Relaxed structures from a DFT study of a regular Hf-O bond near the interface of orthorhombic Hf0.5Zr0.5O2(100) on amorphous SiO2

They can include metastable forms and reference structures, such as a clean host or a free molecule. Learned potentials proposed many of the starting structures, and made any amorphous part.

A reaction's end (H2Hf25O174Si37Zr25), relaxed in r2SCAN:
263
Lattice="11.3069 0 0 0.0483 11.343 0 0 0 25.8547" pbc="T T T"
O 9.679 8.001 0.004
O 11.171 10.279 0.032
O 6.713 1.083 0.149
O 2.873 6.013 0.156
O 4.948 7.651 0.221
O 7.261 8.851 0.248
O 9.291 1.891 0.268
O 0.339 6.791 0.309
O 4.87 4.13 0.391
O 2.431 10.919 0.365
Zr 9.1 4.133 0.936
Hf 1.087 4.98 0.929
Zr 2.406 1.851 0.953
Hf 3.552 9.301 1.034
Zr 11.284 8.616 1.192
Hf 5.899 2.792 1.35
Zr 4.637 5.846 1.3
Zr 6.819 10.707 1.26
Hf 10.448 0.625 1.429
Hf 8.222 7.411 1.398
O 8.782 10.754 1.733
O 4.239 1.614 1.773
O 10.905 3.698 1.811
O 6.588 6.21 1.853
O 1.859 8.457 1.862
O 7.674 3.339 2.419
O 2.014 3.432 2.429
O 5.303 10.103 2.389
O 0.922 1.108 2.454
O 8.886 5.625 2.58
O 4.155 7.93 2.646
O 9.898 7.944 2.559
O 6.47 1.039 2.735
O 3.19 5.606 2.665
O 11.025 10.252 2.678
O 0.686 6.145 2.93
O 5.273 4.056 2.993
O 7.47 8.69 2.961
O 2.997 10.749 3.026
O 9.769 1.637 3.099
Zr 4.581 0.531 3.613
Zr 0.246 2.877 3.611
Zr 7.049 5.138 3.649
Zr 2.412 7.352 3.614
Zr 9.255 9.719 3.718
Hf 7.931 1.836 4.011
Hf 3.414 4.105 4.022
Hf 10.296 6.32 4.014
Hf 5.636 8.612 3.954
Hf 1.243 10.908 3.976
O 3.48 2.014 4.449
O 10.309 4.259 4.503
O 5.813 6.554 4.471
O 1.221 8.814 4.486
O 8.072 11.121 4.516
O 0.492 1.308 5.024
O 5.054 10.361 5.025
O 7.277 3.581 5.056
O 2.738 5.842 5.132
O 9.552 8.115 5.058
O 1.663 3.584 5.228
O 8.454 5.853 5.231
O 3.923 8.111 5.245
O 6.163 1.325 5.328
O 10.696 10.407 5.258
O 9.145 2.041 5.748
O 4.669 4.28 5.716
O 0.169 6.543 5.718
O 6.94 8.831 5.679
O 2.463 11.109 5.708
Zr 2.295 1.833 6.284
Zr 9.091 4.105 6.302
Zr 4.557 6.381 6.285
Zr 0.056 8.655 6.265
Zr 6.837 10.918 6.286
Hf 10.347 0.659 6.6
Hf 8.099 7.45 6.601
Hf 3.644 9.708 6.604
Hf 5.845 2.911 6.662
Hf 1.354 5.163 6.67
O 10.94 3.991 7.144
O 6.407 6.258 7.135
O 1.922 8.586 7.112
O 4.126 1.768 7.181
O 8.66 10.86 7.162
O 0.809 1.159 7.59
O 9.868 7.983 7.647
O 7.61 3.461 7.724
O 3.132 5.694 7.716
O 5.387 10.271 7.668
O 4.293 7.998 7.843
O 11.012 10.244 7.802
O 1.991 3.425 7.945
O 8.759 5.72 7.867
O 6.51 1.19 7.972
O 0.72 6.288 8.348
O 7.486 8.595 8.349
O 9.75 1.772 8.405
O 5.225 3.993 8.43
O 3.047 10.85 8.36
Zr 0.167 2.928 8.941
Zr 6.927 5.251 8.935
Zr 2.484 7.484 8.872
Zr 9.199 9.76 8.884
Zr 4.729 0.679 8.959
Hf 1.19 10.869 9.116
Hf 10.182 6.475 9.202
Hf 7.92 1.944 9.341
Hf 5.67 8.753 9.305
Hf 3.422 4.096 9.388
O 1.133 8.796 9.607
O 10.289 4.401 9.788
O 5.735 6.672 9.791
O 3.521 2.011 9.994
O 8.213 11.274 9.954
O 0.61 1.27 10.099
O 2.719 5.884 10.296
O 9.546 8.188 10.259
O 10.677 10.436 10.345
O 5.125 10.512 10.28
O 7.301 3.722 10.414
O 3.816 8.29 10.425
O 8.352 6.01 10.452
O 6.174 1.506 10.636
O 1.595 3.6 10.633
O 11.301 6.572 11.033
O 2.18 10.895 11.034
O 9.183 2.219 11.095
O 4.67 4.341 11.078
O 6.931 8.938 11.057
Zr 0.093 8.711 11.426
Zr 2.159 1.588 11.49
Zr 9.068 4.29 11.463
Zr 4.429 6.551 11.467
Hf 9.994 0.448 11.677
Zr 6.725 10.995 11.694
Hf 1.26 5.332 11.873
Hf 8.152 7.564 11.95
Hf 5.93 3.08 12.114
O 1.803 8.332 12.254
Hf 3.304 9.646 12.27
O 10.893 4.016 12.497
O 0.268 1.507 12.616
O 6.148 6.431 12.553
O 8.458 11.147 12.597
H 4.35 8.063 12.696
O 3.418 0.791 12.935
O 3.052 5.952 12.913
O 9.866 8.223 12.881
O 10.972 10.365 12.938
O 8.812 5.772 12.975
O 6.023 1.259 13.119
O 5.21 10.321 13.144
O 1.929 3.278 13.247
O 7.609 3.688 13.231
Si 0.304 2.905 13.406
O 4.529 3.365 13.574
Si 4.773 0.446 13.792
O 0.815 5.827 13.805
O 7.42 8.143 13.752
Si 10.327 9.319 14.013
Si 6.303 7.062 14.104
Si 8.088 4.961 14.199
O 2.799 9.757 14.231
Si 3.171 3.487 14.395
Si 2.278 6.117 14.394
H 4.688 8.4 14.816
O 0.3 8.763 14.807
O 11.111 2.725 14.879
O 6.848 5.733 14.884
O 5.082 7.545 15.019
O 9.212 9.649 15.133
O 2.902 4.854 15.197
Si 1.856 8.917 15.225
O 2.421 7.404 15.323
O 4.734 0.625 15.416
O 9.136 4.822 15.423
O 2.845 2.309 15.462
O 0.366 0.309 15.972
Si 11.099 1.797 16.198
Si 4.078 1.79 16.372
O 9.557 7.343 16.397
O 5.046 3.1 16.527
O 9.54 1.621 16.578
Si 9.22 8.931 16.602
Si 9.543 5.753 16.71
O 1.767 9.573 16.723
O 10.941 5.12 17.235
Si 0.523 10.515 17.151
O 0.578 2.653 17.323
O 7.496 3.044 17.314
O 7.787 9.111 17.385
O 10.438 9.684 17.392
Si 6.027 3.537 17.74
O 3.636 1.373 17.88
Si 8.729 2.178 17.854
O 8.578 5.532 17.969
O 6.06 5.109 18.148
Si 11.146 3.812 18.182
O 0.752 0.028 18.501
O 8.165 0.919 18.679
O 9.755 3.121 18.7
Si 7.336 5.772 18.939
Si 7.087 8.878 18.858
O 5.564 2.682 19.034
O 5.478 9.028 19.168
Si 4.236 1.817 19.345
O 7.331 7.341 19.251
O 0.732 4.228 19.436
O 1.304 6.854 19.695
O 7.809 9.921 19.86
Si 8.468 0.019 19.982
O 0.618 9.353 20.003
Si 0.327 10.925 19.982
O 4.667 0.49 20.132
O 10.079 11.171 20.188
O 3.306 2.651 20.398
O 7.505 5.032 20.366
Si 1.2 5.402 20.412
O 3.117 8.691 20.42
Si 1.577 8.207 20.553
Si 4.723 8.768 20.603
O 2.671 5.101 20.976
O 1.03 0.412 21.127
O 5.117 4.339 21.18
O 7.951 0.828 21.256
O 5.233 7.419 21.344
Si 3.608 3.891 21.438
Si 4.691 0.134 21.717
Si 6.626 4.599 21.651
O 0.198 5.514 21.683
O 5.109 9.915 21.692
O 1.066 7.95 22.077
O 7.263 3.237 22.219
O 3.274 0.359 22.402
Si 7.235 1.644 22.412
O 5.73 1.07 22.529
Si 1.707 0.635 22.561
O 6.545 5.745 22.802
Si 0.461 6.635 22.83
Si 5.501 6.987 22.885
O 3.429 3.646 23.036
O 1.427 2.127 23.131
O 4.122 6.644 23.65
O 10.409 6.796 23.681
O 6.199 8.188 23.747
O 1.204 10.923 23.673
O 8.075 1.388 23.777
O 1.631 6.22 23.849
Si 2.529 2.844 24.126
Si 2.852 6.938 24.651
O 3.311 1.726 24.974
O 2.688 8.473 25.133
Si 5.886 8.672 25.241
Si 7.912 1.913 25.271
Si 10.188 6.459 25.267
Si 1.122 11.109 25.259
O 1.873 3.591 25.468
O 10.679 4.809 25.509
O 7.427 3.419 25.625
O 5.208 10.101 25.606
O 0.58 1.237 25.778
O 8.635 5.914 25.81

A reaction's end (H2Hf25O174Si37Zr25), relaxed in r2SCAN:
263
Lattice="11.3069 0 0 0.0483 11.343 0 0 0 25.8547" pbc="T T T"
O 9.683 7.993 0.003
O 11.184 10.274 0.031
O 6.729 1.068 0.158
O 2.872 6.008 0.165
O 4.942 7.651 0.225
O 7.261 8.84 0.249
O 9.304 1.884 0.283
O 0.34 6.781 0.315
O 4.872 4.114 0.402
O 2.443 10.921 0.371
Zr 9.111 4.123 0.945
Hf 1.09 4.974 0.945
Zr 2.42 1.845 0.953
Hf 3.554 9.3 1.058
Zr 11.294 8.609 1.188
Zr 4.644 5.839 1.296
Zr 6.833 10.694 1.272
Hf 10.464 0.614 1.436
Hf 5.909 2.779 1.36
Hf 8.229 7.401 1.398
O 8.799 10.74 1.736
O 4.252 1.593 1.774
O 10.916 3.685 1.823
O 6.597 6.195 1.852
O 1.861 8.444 1.877
O 7.69 3.321 2.428
O 2.028 3.416 2.439
O 5.319 10.086 2.402
O 0.939 1.092 2.46
O 8.898 5.612 2.579
O 9.913 7.929 2.557
O 6.484 1.024 2.744
O 3.211 5.588 2.668
O 4.162 7.919 2.656
O 11.039 10.238 2.685
O 0.703 6.124 2.932
O 5.29 4.03 3.003
O 7.484 8.678 2.962
O 3.011 10.724 3.026
O 9.787 1.62 3.109
Zr 4.597 0.511 3.621
Zr 0.264 2.857 3.619
Zr 2.425 7.332 3.621
Zr 7.063 5.119 3.651
Zr 9.271 9.701 3.723
Hf 7.949 1.818 4.021
Hf 3.43 4.083 4.024
Hf 10.309 6.304 4.014
Hf 5.65 8.595 3.961
Hf 1.258 10.888 3.983
O 3.493 1.99 4.453
O 10.331 4.242 4.512
O 5.821 6.534 4.463
O 1.242 8.797 4.495
O 8.091 11.104 4.522
O 0.508 1.288 5.034
O 5.067 10.342 5.033
O 7.296 3.562 5.063
O 2.754 5.819 5.129
O 9.573 8.096 5.056
O 1.68 3.561 5.235
O 8.472 5.834 5.219
O 6.183 1.301 5.337
O 3.943 8.088 5.26
O 10.715 10.389 5.274
O 4.686 4.255 5.718
O 0.186 6.524 5.718
O 6.963 8.814 5.672
O 2.476 11.085 5.717
O 9.167 2.019 5.76
Zr 2.31 1.807 6.293
Zr 9.11 4.089 6.303
Zr 4.577 6.353 6.287
Zr 0.078 8.636 6.275
Zr 6.856 10.895 6.293
Hf 10.369 0.639 6.616
Hf 8.126 7.432 6.593
Hf 3.655 9.685 6.616
Hf 5.863 2.884 6.668
Hf 1.368 5.141 6.664
O 6.435 6.233 7.106
O 1.932 8.561 7.128
O 4.142 1.741 7.186
O 10.954 3.977 7.165
O 8.684 10.838 7.172
O 0.83 1.135 7.607
O 9.895 7.962 7.646
O 7.629 3.44 7.728
O 3.152 5.662 7.703
O 5.408 10.242 7.667
O 8.786 5.697 7.846
O 11.041 10.225 7.833
O 1.997 3.4 7.945
O 4.285 7.987 7.864
O 6.534 1.167 7.987
O 0.755 6.272 8.348
O 7.516 8.57 8.327
O 9.768 1.758 8.429
O 5.241 3.959 8.428
O 3.067 10.822 8.379
Zr 6.946 5.231 8.921
Zr 2.51 7.444 8.888
Zr 9.22 9.75 8.894
Zr 4.75 0.651 8.974
Zr 0.179 2.896 8.962
Hf 10.213 6.438 9.187
Hf 1.22 10.839 9.152
Hf 5.704 8.719 9.296
Hf 7.935 1.942 9.361
Hf 3.426 4.054 9.357
O 5.698 6.622 9.686
O 1.208 8.78 9.651
O 10.308 4.371 9.825
O 3.528 1.981 9.992
O 8.281 11.289 9.973
O 0.628 1.225 10.124
O 9.608 8.171 10.242
O 2.728 5.839 10.268
O 5.153 10.475 10.271
O 7.302 3.719 10.425
O 8.412 5.996 10.409
O 10.714 10.398 10.373
O 3.892 8.219 10.544
O 6.188 1.472 10.644
O 1.602 3.56 10.639
O 7.026 8.966 10.945
O 11.313 6.564 11.026
O 4.662 4.311 11.061
O 2.262 10.851 11.129
O 9.168 2.223 11.155
Zr 2.183 1.568 11.528
Zr 9.046 4.3 11.508
Zr 4.461 6.421 11.459
Zr 0.145 8.685 11.458
Hf 10.009 0.433 11.681
Zr 6.753 10.978 11.695
Hf 8.244 7.581 11.847
Hf 1.237 5.285 11.864
Hf 5.911 3.064 12.126
O 6.393 6.407 12.169
O 1.844 8.244 12.294
Hf 3.371 9.526 12.311
O 10.871 4.011 12.528
O 0.276 1.5 12.63
O 8.48 11.127 12.604
O 3.013 5.825 12.85
O 9.897 8.211 12.896
O 3.485 1.006 12.975
O 8.788 5.834 13.007
O 10.992 10.355 12.96
O 5.181 10.404 13.108
O 6.098 1.287 13.157
O 7.457 3.834 13.244
O 4.62 7.774 13.178
O 1.9 3.295 13.282
Si 0.286 2.892 13.429
O 7.298 8.324 13.538
O 4.54 3.439 13.594
Si 6.111 7.277 13.587
Si 4.804 0.521 13.799
O 0.799 5.874 13.789
Si 10.347 9.306 14.032
Si 7.817 5.181 14.159
O 2.712 9.885 14.173
Si 2.279 6.139 14.337
Si 3.167 3.525 14.4
O 6.494 6.053 14.627
O 0.317 8.736 14.829
O 11.045 2.704 14.888
O 9.217 9.625 15.146
O 2.889 4.902 15.194
O 2.549 7.461 15.202
Si 1.888 8.948 15.181
O 4.764 0.68 15.425
O 2.859 2.359 15.487
O 8.698 4.996 15.497
H 5.585 8.751 15.859
O 0.373 0.297 15.98
H 5.05 8.249 15.995
Si 11.071 1.77 16.206
Si 4.1 1.839 16.38
O 5.053 3.163 16.546
O 9.531 7.364 16.454
O 9.517 1.573 16.605
Si 9.235 8.956 16.639
Si 9.418 5.777 16.734
O 1.812 9.562 16.699
O 10.812 5.012 17.057
Si 0.573 10.501 17.151
O 0.551 2.629 17.327
O 7.499 3.08 17.317
O 7.814 9.161 17.443
O 10.479 9.687 17.402
Si 6.04 3.588 17.756
O 3.674 1.402 17.887
Si 8.697 2.169 17.86
Si 11.087 3.81 18.126
O 8.641 5.58 18.121
O 6.099 5.164 18.154
O 0.89 11.331 18.508
O 8.066 0.94 18.683
O 9.734 3.095 18.707
Si 7.09 8.921 18.906
Si 7.341 5.814 19.014
O 5.567 2.751 19.055
O 5.474 9.067 19.186
O 0.669 4.328 19.343
O 7.32 7.385 19.31
Si 4.258 1.851 19.353
O 1.28 6.905 19.689
O 7.802 9.959 19.922
Si 8.451 0.068 19.983
Si 0.324 10.954 19.975
O 4.72 0.535 20.144
O 0.553 9.376 20.085
O 10.077 11.262 20.075
O 3.298 2.662 20.395
O 7.476 5.059 20.429
Si 1.165 5.439 20.373
O 3.089 8.734 20.407
Si 1.555 8.238 20.575
Si 4.697 8.795 20.609
O 2.633 5.103 20.925
O 0.993 0.446 21.138
O 5.082 4.37 21.204
O 7.989 0.888 21.271
O 5.195 7.44 21.349
Si 3.572 3.911 21.431
Si 4.694 0.161 21.725
Si 6.585 4.616 21.7
O 0.183 5.526 21.663
O 5.072 9.934 21.705
O 1.089 7.939 22.103
O 7.217 3.255 22.273
O 3.265 0.419 22.373
Si 7.241 1.659 22.438
Si 1.695 0.658 22.563
O 5.751 1.051 22.561
O 6.504 5.769 22.839
Si 0.459 6.621 22.833
Si 5.466 7.017 22.893
O 3.382 3.675 23.029
O 1.398 2.139 23.148
O 4.09 6.671 23.653
O 10.405 6.78 23.682
O 6.171 8.217 23.746
O 1.227 10.926 23.672
O 8.097 1.396 23.79
O 1.616 6.198 23.863
Si 2.511 2.854 24.13
Si 2.827 6.941 24.666
O 3.309 1.733 24.961
O 2.658 8.473 25.157
Si 7.926 1.905 25.288
Si 10.19 6.448 25.27
Si 5.878 8.677 25.25
Si 1.137 11.105 25.261
O 1.872 3.589 25.484
O 10.684 4.799 25.519
O 7.434 3.409 25.64
O 5.206 10.104 25.629
O 0.591 1.231 25.784
O 8.64 5.903 25.813

A reaction's end (H2Hf25O174Si37Zr25), relaxed in r2SCAN:
263
Lattice="11.3069 0 0 0.0483 11.343 0 0 0 25.8547" pbc="T T T"
O 9.713 7.991 0.001
O 11.22 10.265 0.019
O 6.757 1.069 0.143
O 2.896 6 0.148
O 4.957 7.65 0.218
O 7.282 8.829 0.24
O 9.331 1.887 0.276
O 0.373 6.782 0.3
O 4.89 4.106 0.395
O 2.482 10.92 0.351
Zr 2.45 1.846 0.931
Zr 9.14 4.127 0.946
Hf 1.118 4.981 0.95
Hf 3.581 9.296 1.059
Zr 11.33 8.605 1.182
Zr 4.669 5.835 1.284
Zr 6.861 10.694 1.26
Hf 10.495 0.608 1.425
Hf 5.936 2.779 1.359
Hf 8.258 7.399 1.395
O 8.825 10.732 1.726
O 4.278 1.587 1.761
O 10.947 3.685 1.82
O 6.621 6.194 1.847
O 1.898 8.438 1.874
O 0.975 1.086 2.44
O 7.72 3.318 2.424
O 2.059 3.408 2.437
O 5.363 10.078 2.406
O 3.231 5.582 2.65
O 8.93 5.61 2.573
O 9.947 7.928 2.553
O 6.512 1.023 2.73
O 4.198 7.914 2.667
O 11.073 10.236 2.673
O 0.731 6.125 2.922
O 5.315 4.032 2.995
O 7.521 8.659 2.971
O 3.053 10.715 3.007
O 9.82 1.615 3.096
Zr 4.635 0.507 3.616
Zr 0.295 2.85 3.607
Zr 7.096 5.116 3.645
Zr 2.464 7.322 3.629
Zr 9.305 9.695 3.721
Hf 7.98 1.816 4.014
Hf 3.459 4.084 4.018
Hf 10.34 6.31 4.012
Hf 5.691 8.584 3.974
Hf 1.302 10.878 3.968
O 3.538 1.991 4.455
O 10.37 4.247 4.511
O 5.866 6.524 4.484
O 1.287 8.794 4.487
O 8.118 11.1 4.517
O 0.556 1.275 5.009
O 7.328 3.559 5.043
O 5.108 10.34 5.044
O 2.794 5.813 5.12
O 9.614 8.094 5.061
O 1.712 3.553 5.237
O 8.492 5.843 5.209
O 10.758 10.375 5.247
O 6.2 1.302 5.32
O 3.999 8.076 5.283
O 9.209 2.023 5.737
O 4.718 4.256 5.715
O 0.231 6.521 5.702
O 6.994 8.806 5.694
O 2.538 11.076 5.705
Zr 2.342 1.8 6.289
Zr 9.139 4.101 6.278
Zr 4.648 6.338 6.312
Zr 0.124 8.628 6.266
Zr 6.877 10.905 6.296
Hf 10.411 0.631 6.575
Hf 8.159 7.428 6.625
Hf 3.715 9.679 6.627
Hf 5.861 2.876 6.667
Hf 1.412 5.132 6.664
O 2.001 8.575 7.108
O 8.717 10.827 7.135
O 4.157 1.734 7.229
O 10.973 3.97 7.185
O 6.495 6.239 7.195
O 0.869 1.118 7.564
O 7.616 3.435 7.662
O 3.185 5.655 7.68
O 9.926 7.995 7.654
O 5.466 10.224 7.726
O 8.937 5.692 7.806
O 11.086 10.221 7.787
O 4.377 7.937 7.893
O 6.57 1.16 7.957
O 1.99 3.403 7.978
O 0.801 6.333 8.29
O 9.808 1.67 8.386
O 7.554 8.572 8.373
O 3.129 10.816 8.378
O 5.257 3.947 8.454
Zr 2.545 7.445 8.86
Zr 9.243 9.799 8.85
Zr 4.821 0.62 8.98
Zr 0.083 2.918 8.961
Zr 7.142 5.127 8.953
Hf 1.265 10.879 9.085
Hf 10.303 6.515 9.2
Hf 7.993 2.036 9.338
Hf 3.445 3.994 9.355
Hf 5.739 8.666 9.38
O 1.237 8.815 9.603
O 3.616 1.928 10.046
O 5.938 6.626 10.046
O 8.33 11.285 10.015
O 0.733 1.273 10.063
O 10.828 4.603 10.097
O 2.762 5.812 10.225
O 8.524 6.067 10.342
O 9.694 8.259 10.26
O 10.76 10.476 10.298
O 5.084 10.421 10.408
O 3.861 8.172 10.469
O 6.229 1.411 10.61
O 7.101 3.73 10.563
O 1.756 3.492 10.739
O 0.188 6.776 11.03
O 7.079 8.981 10.994
O 9.221 2.189 11.085
O 4.623 4.327 11.137
O 2.186 10.802 11.102
Zr 9.039 4.213 11.319
Zr 4.42 6.347 11.423
Zr 0.192 8.825 11.372
Zr 2.192 1.549 11.522
Hf 9.975 0.41 11.648
Zr 6.829 10.985 11.687
Hf 1.034 5.168 11.769
Hf 8.353 7.622 11.833
Hf 5.859 2.969 12.084
Hf 3.574 9.714 12.234
O 1.953 8.374 12.32
H 2.244 7.454 12.471
O 0.241 1.447 12.575
O 10.782 3.941 12.575
O 8.523 11.082 12.662
O 8.536 5.803 12.788
O 2.832 5.946 12.788
O 3.565 0.661 12.869
O 4.713 7.834 12.873
O 9.971 8.183 12.89
O 11.029 10.338 12.91
O 6.138 1.222 13.15
O 7.384 3.685 13.227
O 5.376 10.298 13.219
O 1.811 3.168 13.338
Si 0.192 2.8 13.436
O 4.394 3.214 13.543
O 7.306 8.113 13.497
Si 4.891 0.426 13.824
O 0.676 5.804 13.78
O 6.085 5.884 13.806
Si 7.564 5.15 13.912
Si 5.898 7.557 13.975
Si 10.403 9.302 14.01
O 2.882 9.815 14.171
Si 2.151 6.05 14.325
Si 3.08 3.401 14.409
O 0.393 8.755 14.783
O 10.902 2.554 14.867
O 2.844 4.826 15.128
Si 1.968 8.93 15.138
O 9.273 9.638 15.118
O 2.536 7.384 15.156
O 4.783 0.656 15.43
O 8.246 5.258 15.375
O 2.795 2.26 15.526
O 5.521 7.937 15.494
H 4.644 7.675 15.794
O 0.371 0.255 16.006
Si 10.994 1.693 16.229
Si 4.082 1.788 16.383
O 9.504 7.372 16.377
O 4.981 3.154 16.505
Si 9.212 5.799 16.581
Si 9.252 8.961 16.613
O 9.458 1.448 16.675
O 1.878 9.531 16.663
O 10.543 4.884 16.782
Si 0.625 10.441 17.148
O 7.444 3.069 17.225
O 0.445 2.638 17.305
O 7.846 9.198 17.43
O 10.536 9.615 17.385
Si 5.994 3.597 17.688
O 3.704 1.34 17.895
Si 8.603 2.15 17.853
Si 10.923 3.853 18.002
O 8.553 5.614 18.031
O 6.033 5.181 18.058
O 0.967 11.251 18.511
O 7.917 0.991 18.731
O 9.622 3.121 18.669
Si 7.261 5.834 18.939
Si 7.077 8.95 18.873
O 5.544 2.793 19.014
O 0.483 4.537 19.152
O 5.464 9.13 19.175
Si 4.282 1.841 19.344
O 7.245 7.4 19.25
O 1.283 6.987 19.669
O 10.01 0.007 19.909
O 7.818 9.951 19.909
Si 8.42 0.083 19.969
Si 0.299 10.979 19.961
O 4.811 0.569 20.16
O 0.476 9.406 20.186
O 7.399 5.061 20.341
Si 1.089 5.497 20.277
O 3.282 2.625 20.364
O 3.068 8.819 20.389
Si 1.546 8.292 20.596
Si 4.681 8.843 20.596
O 2.539 5.035 20.783
O 0.923 0.492 21.137
O 5.01 4.404 21.157
O 8.011 0.833 21.315
O 5.16 7.473 21.324
Si 3.507 3.907 21.371
Si 6.528 4.618 21.628
O 0.157 5.57 21.607
Si 4.703 0.184 21.736
O 5.062 9.954 21.717
O 1.139 7.935 22.124
O 7.17 3.248 22.17
O 3.244 0.457 22.307
Si 7.24 1.666 22.43
Si 1.674 0.676 22.543
O 5.756 1.048 22.603
O 6.485 5.771 22.768
Si 0.475 6.614 22.817
Si 5.457 7.027 22.861
O 3.32 3.701 22.974
O 1.37 2.147 23.148
O 4.09 6.674 23.631
O 10.425 6.773 23.674
O 6.18 8.205 23.732
O 1.252 10.925 23.654
O 8.12 1.469 23.774
O 1.628 6.167 23.844
Si 2.497 2.869 24.109
Si 2.83 6.933 24.651
O 3.318 1.749 24.921
O 2.666 8.463 25.149
Si 5.899 8.669 25.24
Si 1.17 11.098 25.245
Si 7.951 1.922 25.287
Si 10.216 6.447 25.265
O 1.883 3.591 25.479
O 10.709 4.801 25.521
O 5.232 10.099 25.621
O 7.454 3.42 25.651
O 0.619 1.222 25.769
O 8.664 5.903 25.807
